Relaxed surfaces of Y3Re7In2 (R-3m)

Miller indices refer to the conventional cell with roughly a = 5.4 Å, c = 27.0 Å. A slab's termination, or an adsorbate's site, needn't be the most stable one. Unless it was free, the lattice is the bulk crystal's, which may come from another functional.

A (0001) slab (4 In, 14 Re and 6 Y atoms), relaxed in r2SCAN with the first 11 atoms held:
24
Lattice="5.4163 0 0 -2.7082 4.6907 0 0 0 30.9703" pbc="T T F"
Re 1.331 0.768 11.965
Re 4.085 0.768 11.965
Re 2.708 3.154 11.965
In 0 0 14.33
In 2.708 1.564 14.276
Y 0 3.127 14.303
Re 1.377 0.795 16.64
Re 4.039 0.795 16.64
Re 2.708 3.1 16.64
Y 0 3.127 18.143
Re 0 0 18.798
Re -1.297 2.378 7.742
Re 1.297 2.378 7.742
Re 0 4.624 7.742
Y 0 0 9.131
Re 2.708 1.564 9.81
Y 0 3.127 10.474
Y 2.708 1.564 19.391
Re 0 1.591 20.982
Re -1.331 3.895 20.982
Re 1.331 3.895 20.982
Y 2.708 1.564 22.672
In 0 0 23.487
In 0 3.127 23.506
